Crystal record: MoW3Os2Te8 (P1)

MoW3Os2Te8 was derived from Mo2RuTe4 (P-1; itself a constructed crystal) by replacing Ru by Os, then replacing 75% of the Mo by W in an ordered pattern.

Method
Our DFT code relaxed the cell in HSE06, with our DFT code's soft PAW datasets, plane waves to 420 eV, Gaussian smearing of 0.02 eV. A copy was also relaxed with r2SCAN (our DFT code).

Computing times, on virtual CPUs of a shared AMD EPYC server
Method | k-points | One run
HSE06 (our DFT code) | 4×4×4 | 2 min on 6 CPUs
HSE06 (VASP) | 2×2×2 | not given
r2SCAN (our DFT code) | 4×4×4 | 2.2 min on 2 CPUs
r2SCAN+rVV10 (VASP) | 4×4×4 | not given
mBEEF (VASP) | 4×4×4 | not given
CAM-B3LYP (VASP) | 2×2×2 | not given
One run is the wall time to compute the 14-atom cell from scratch, at fixed geometry with those k-points, plus any analysis of its bands, orbitals and charges, which differs between methods. Semilocal runs correct the energies, forces and stresses of HSE06 (VASP) for a coarse k-mesh, and a single run's time leaves them out.

Spin-orbit coupling is left out of the properties listed below, though the crystal holds Os, Te and W.

Structure
The crystal is triclinic (P1). Its primitive cell in POSCAR format:
MoW3Os2Te8
1.0
7.0914 -0.0395 -0.0001
-0.5042 7.0522 -0.0718
-0.5132 -0.3938 7.1796
W Mo Os Te
3 1 2 8
Direct
0.0828 0.7493 0.4507
0.9166 0.2504 0.5492
0.251 0.4629 0.5881
0.7474 0.5373 0.4115
0.0499 0.4087 0.2493
0.9503 0.5916 0.7512
0.1173 0.2891 0.8891
0.8825 0.7099 0.1113
0.2362 0.1233 0.3804
0.7648 0.8762 0.6191
0.2821 0.8003 0.7892
0.719 0.2006 0.2111
0.3784 0.6238 0.2685
0.6218 0.3766 0.7312

Properties
Band gap (eV): HSE06 gives 0.79, r2SCAN gives 0.50
Formation energy (eV/atom): HSE06 gives −0.228, r2SCAN gives −0.188
Volume per atom (Å³): HSE06 gives 25.62, r2SCAN gives 26.03
Harmonic-mean electron mass (m_e): HSE06 gives 0.736, r2SCAN gives 0.722

In HSE06 the gap is indirect; the valence edge is mainly Te p. CAM-B3LYP typically makes a semiconductor's gap 2.5 eV too wide. The hybrid CAM-B3LYP in the program VASP disagrees on the band gap, giving 3.13 eV. PBEsol in the program VASP disagrees on the band gap, giving 0.20 eV.

Stability
At 0 K, the machine-learned potential PET-OMAD-S finds no imaginary vibration in a supercell of 28 atoms.